Relaxed crystal structures

AlSi3As (Cc), relaxed in PBE:
{"group": "Cc", "cell": {"a": 12.506, "b": 5.632, "c": 8.845, "beta": 134.83}, "sites": [["As", "4a", 0, 0.1111, 0], ["Al", "4a", 0.8946, 0.3763, 0.099], ["Si", "4a", 0.0986, 0.3637, 0.8989], ["Si", "4a", 0.2004, 0.8607, 0.2984], ["Si", "4a", 0.7884, 0.8879, 0.6878]]}
